Relaxed surfaces of Th4ZnGa3 (Amm2)

Miller indices refer to the conventional cell with roughly a = 8.5 Å, b = 4.3 Å, c = 11.3 Å. A slab's termination, or an adsorbate's site, needn't be the most stable one. Unless it was free, the lattice is the bulk crystal's, which may come from another functional.

A (211) slab (24 Ga, 32 Th and 8 Zn atoms), relaxed in r2SCAN with the first 32 atoms held:
64
Lattice="12.0548 0 0 3.1925 11.7246 0 0 0 25.3969" pbc="T T F"
Ga 2.835 5.465 10.718
Zn 8.862 5.465 10.718
Ga 4.431 11.328 10.718
Zn 10.459 11.327 10.718
Th 4.256 0.418 10.939
Th 10.275 0.421 10.93
Th 5.853 6.281 10.939
Th 11.872 6.283 10.93
Th 1.239 2.719 11.545
Th 2.835 8.581 11.545
Th 7.266 2.768 11.558
Th 8.862 8.63 11.558
Ga 4.257 3.554 11.772
Ga 10.275 3.557 11.763
Ga 5.853 9.417 11.772
Ga 11.872 9.419 11.763
Zn 5.67 4.693 13.625
Ga 11.697 4.693 13.625
Zn 7.266 10.555 13.625
Ga 13.293 10.556 13.625
Th 2.66 5.509 13.847
Th 8.679 5.511 13.838
Th 4.256 11.371 13.847
Th 10.275 11.373 13.838
Th 10.101 1.947 14.453
Th 4.073 1.996 14.466
Th 11.697 7.809 14.453
Th 5.67 7.858 14.466
Ga 1.064 2.782 14.679
Ga 7.083 2.785 14.67
Ga 2.66 8.645 14.679
Ga 8.679 8.647 14.67
Ga 4.385 0.399 7.861
Zn 10.445 0.425 7.903
Ga 5.981 6.261 7.861
Zn 12.041 6.287 7.903
Th 1.464 1.18 8.21
Th 3.061 7.043 8.21
Th 7.429 1.191 8.256
Th 9.025 7.054 8.256
Th 4.495 3.459 8.705
Th 10.528 3.517 8.733
Th 6.092 9.321 8.705
Th 12.125 9.379 8.733
Ga 1.456 4.325 8.793
Ga 7.478 4.339 8.789
Ga 3.053 10.187 8.793
Ga 9.074 10.201 8.789
Zn 2.471 3.944 16.593
Ga 8.48 3.925 16.601
Zn 4.067 9.806 16.593
Ga 10.077 9.788 16.601
Th 5.423 4.811 16.658
Th 11.48 4.787 16.68
Th 13.076 10.649 16.68
Th 7.019 10.673 16.658
Th 6.903 1.208 17.195
Th 0.876 1.268 17.205
Th 2.472 7.13 17.205
Th 8.5 7.071 17.195
Ga 3.952 2.028 17.533
Ga 9.985 2.003 17.534
Ga 5.548 7.89 17.533
Ga 11.581 7.866 17.534
